Relaxed structures: Fm-3m TiN(100) on Cmcm TaB(001)

8 cells of TiN(100) on 5 of TaB(001), with [010] along [010]; the film is strained by +2.3% and −3.3% in the plane and +0.5% along its normal. The learned potential PET-MAD placed the film on the substrate, for up to three pairs of terminations. DFT then relaxed up to 6 Å on each side of the interface, with the rest of the substrate held and the rest of the film rigid, and the same atoms of each slab alone.

The interface (40 B, 48 N, 40 Ta and 48 Ti atoms), relaxed in r2SCAN+rVV10:
176
Lattice="0 8.6635 0 -8.1821 4.3318 0 0 0 38.4" pbc="T T F"
Ta 0 1.196 7.19
B -6.545 3.909 7.247
B -3.272 3.909 7.247
Ta -4.909 5.528 7.19
Ta -1.636 5.528 7.19
B -8.181 8.241 7.247
B -4.908 8.241 7.247
B -1.635 8.241 7.247
Ta -6.546 9.86 7.19
Ta -3.273 9.86 7.19
Ta -4.908 3.066 8.681
Ta -1.635 3.066 8.681
Ta -6.545 7.398 8.681
Ta -3.272 7.398 8.681
Ta -8.181 11.729 8.681
B -6.546 4.881 8.758
B -3.273 4.881 8.758
B -0.001 4.881 8.758
B -4.91 9.213 8.758
B -1.637 9.213 8.758
Ta 0 1.261 10.305
B -6.546 3.812 10.313
B -3.273 3.812 10.313
B 0 3.812 10.313
Ta -4.91 5.593 10.305
Ta -1.637 5.592 10.305
B -4.91 8.144 10.313
B -1.637 8.144 10.313
Ta -6.546 9.924 10.305
Ta -3.273 9.924 10.305
Ta -4.909 3.07 11.879
Ta -1.636 3.071 11.879
B -6.546 4.854 11.879
B -3.273 4.854 11.879
B 0 4.854 11.879
Ta -6.546 7.402 11.879
Ta -3.273 7.402 11.879
Ta 0 7.402 11.879
B -4.909 9.186 11.879
B -1.636 9.186 11.879
Ta 0 1.263 13.449
B -6.546 3.816 13.448
Ta -4.902 5.594 13.449
B -3.27 3.816 13.457
B -0.001 3.816 13.461
Ta -1.63 5.593 13.461
B -4.906 8.149 13.461
B -1.638 8.148 13.458
Ta -6.542 9.923 13.455
Ta -3.271 9.926 13.46
Ta -4.91 3.074 15.036
Ta -1.641 3.083 15.043
B -6.546 4.865 15.005
B -3.262 4.862 15.023
Ta -6.551 7.413 15.035
Ta -3.278 7.412 15.043
Ta -0.006 7.405 15.039
B -8.178 9.187 15.032
B -4.914 9.188 15.028
B -1.649 9.195 15.022
B -6.546 3.857 16.542
Ta -0.021 1.287 16.604
B -3.281 3.791 16.617
B -0.002 3.751 16.649
Ta -4.88 5.623 16.606
B -1.628 8.121 16.618
Ta -6.546 9.89 16.646
Ta -1.593 5.583 16.669
B -4.904 8.085 16.651
Ta -3.312 9.917 16.666
B -6.543 4.937 18.011
Ta -5.051 3.134 18.133
B -3.292 4.851 18.062
B -1.621 9.188 18.059
Ta -8.037 11.801 18.137
Ta -1.738 3.064 18.235
Ta -3.165 7.398 18.236
B -8.172 9.094 18.159
B -4.921 9.105 18.151
Ta -6.543 7.374 18.255
Ti -6.529 9.662 19.952
Ti -2.489 5.2 20.141
Ti -2.406 9.53 20.145
N -6.537 11.678 20.079
Ti -6.537 5.081 20.29
N -6.538 7.359 20.442
N -2.366 3.029 20.459
N -2.527 7.357 20.466
N -0.398 0.84 20.713
Ti -4.354 2.982 20.715
Ti -0.343 3.171 20.661
N -4.499 5.179 20.718
N -0.388 5.241 20.736
Ti -0.542 7.306 20.722
Ti -4.549 7.49 20.668
N -4.504 9.571 20.739
Ti -0.407 0.865 22.672
N -4.497 3.047 22.732
N -0.39 3.043 22.711
N -6.537 5.185 22.705
Ti -4.486 5.193 22.678
N -2.451 5.212 22.741
Ti -6.539 7.37 22.734
N -4.506 7.373 22.713
N -0.401 7.376 22.735
N -2.443 9.535 22.737
Ti -4.506 9.555 22.748
Ti -2.416 3.038 22.754
Ti -0.39 5.215 22.75
Ti -2.482 7.377 22.755
N -6.54 9.557 22.774
Ti -6.537 11.701 22.817
Ti -4.48 2.996 24.834
Ti -0.405 3.057 24.833
Ti -4.492 7.424 24.835
Ti -0.413 7.361 24.836
N -0.395 0.875 24.863
N -2.445 3.047 24.868
Ti -6.539 5.245 24.872
N -4.498 5.214 24.864
Ti -2.457 5.181 24.88
N -0.409 5.215 24.874
N -6.536 7.369 24.862
N -2.449 7.369 24.866
Ti -6.539 9.498 24.883
N -4.49 9.539 24.875
Ti -2.439 9.562 24.878
N -6.54 11.71 24.87
Ti -0.402 0.877 26.998
N -4.493 3.043 26.967
Ti -2.448 3.043 26.998
N -0.402 3.043 26.967
N -6.538 5.209 26.967
Ti -4.493 5.209 26.998
N -2.447 5.209 26.967
Ti -0.402 5.209 26.998
Ti -6.539 7.375 26.998
N -4.493 7.375 26.967
Ti -2.448 7.375 26.998
N -0.402 7.374 26.967
N -6.538 9.54 26.967
Ti -4.493 9.541 26.998
N -2.447 9.54 26.967
Ti -6.539 11.707 26.998
N -0.402 0.876 29.104
Ti -4.495 3.042 29.083
N -2.448 3.042 29.104
Ti -0.404 3.042 29.083
Ti -6.54 5.208 29.083
N -4.493 5.208 29.104
Ti -2.449 5.208 29.083
N -0.402 5.208 29.104
N -6.539 7.374 29.104
Ti -4.495 7.374 29.083
N -2.448 7.374 29.104
Ti -0.404 7.374 29.083
Ti -6.54 9.54 29.083
N -4.493 9.54 29.104
Ti -2.449 9.54 29.083
N -6.539 11.705 29.104
Ti -0.402 0.875 31.09
Ti -2.447 3.041 31.09
Ti -4.493 5.207 31.09
Ti -0.402 5.207 31.09
Ti -6.538 7.372 31.09
Ti -2.447 7.372 31.09
Ti -4.493 9.538 31.09
Ti -6.538 11.704 31.09
N -4.492 3.045 31.283
N -0.401 3.045 31.283
N -6.538 5.211 31.283
N -2.446 5.211 31.283
N -4.492 7.377 31.283
N -0.401 7.377 31.283
N -6.538 9.543 31.283
N -2.446 9.543 31.283

The strained slab of Fm-3m TiN(100) alone (48 N and 48 Ti atoms), relaxed in r2SCAN+rVV10:
96
Lattice="0 8.6635 0 -8.1821 4.3318 0 0 0 24" pbc="T T F"
N -0.397 0.883 6.673
N -2.443 3.049 6.673
N -4.488 5.215 6.672
N -0.397 5.215 6.672
N -6.534 7.381 6.672
N -2.442 7.381 6.672
N -4.488 9.547 6.672
N -6.534 11.713 6.673
Ti -6.533 5.216 6.85
Ti -4.488 3.049 6.85
Ti -0.397 3.05 6.85
Ti -2.443 5.215 6.85
Ti -4.488 7.381 6.85
Ti -0.397 7.381 6.85
Ti -6.533 9.546 6.85
Ti -2.442 9.547 6.85
N -4.488 3.049 8.822
N -0.397 3.05 8.822
N -6.533 5.215 8.822
N -2.442 5.215 8.822
N -4.488 7.381 8.822
N -0.397 7.381 8.822
N -6.534 9.547 8.822
N -2.442 9.547 8.822
Ti -0.397 0.883 8.876
Ti -2.442 3.049 8.876
Ti -4.488 5.215 8.876
Ti -0.397 5.216 8.876
Ti -6.533 7.38 8.876
Ti -2.442 7.381 8.876
Ti -4.488 9.547 8.876
Ti -6.534 11.714 8.876
Ti -4.488 3.049 10.92
Ti -0.397 3.05 10.92
Ti -6.534 5.215 10.92
Ti -2.442 5.215 10.92
Ti -4.488 7.382 10.92
Ti -0.397 7.381 10.92
Ti -6.534 9.547 10.92
Ti -2.443 9.547 10.92
N -0.397 0.884 10.976
N -2.443 3.05 10.976
N -4.488 5.216 10.976
N -0.397 5.216 10.976
N -6.534 7.381 10.976
N -2.443 7.381 10.976
N -4.488 9.547 10.976
N -6.534 11.713 10.976
N -4.487 3.049 13.047
N -0.396 3.049 13.047
N -6.533 5.215 13.047
N -2.442 5.215 13.047
N -4.487 7.381 13.047
N -0.396 7.381 13.047
N -6.533 9.547 13.047
N -2.442 9.547 13.047
Ti -0.397 0.884 13.078
Ti -2.443 3.05 13.078
Ti -4.488 5.216 13.078
Ti -0.397 5.216 13.078
Ti -6.534 7.381 13.078
Ti -2.443 7.381 13.078
Ti -4.488 9.547 13.078
Ti -6.534 11.713 13.078
N -0.397 0.882 15.184
Ti -4.49 3.049 15.163
N -2.443 3.048 15.184
Ti -0.399 3.048 15.163
Ti -6.535 5.214 15.163
N -4.488 5.214 15.184
Ti -2.444 5.214 15.163
N -0.397 5.214 15.184
N -6.534 7.38 15.184
Ti -4.49 7.38 15.163
N -2.443 7.38 15.184
Ti -0.399 7.38 15.163
Ti -6.535 9.546 15.163
N -4.488 9.546 15.184
Ti -2.444 9.546 15.163
N -6.534 11.712 15.184
Ti -0.397 0.881 17.17
Ti -2.442 3.047 17.17
Ti -4.488 5.213 17.17
Ti -0.397 5.213 17.17
Ti -6.533 7.379 17.17
Ti -2.442 7.379 17.17
Ti -4.488 9.545 17.17
Ti -6.533 11.711 17.17
N -4.487 3.051 17.363
N -0.396 3.051 17.363
N -6.532 5.217 17.363
N -2.441 5.217 17.363
N -4.487 7.383 17.363
N -0.396 7.383 17.363
N -6.532 9.549 17.363
N -2.441 9.549 17.363
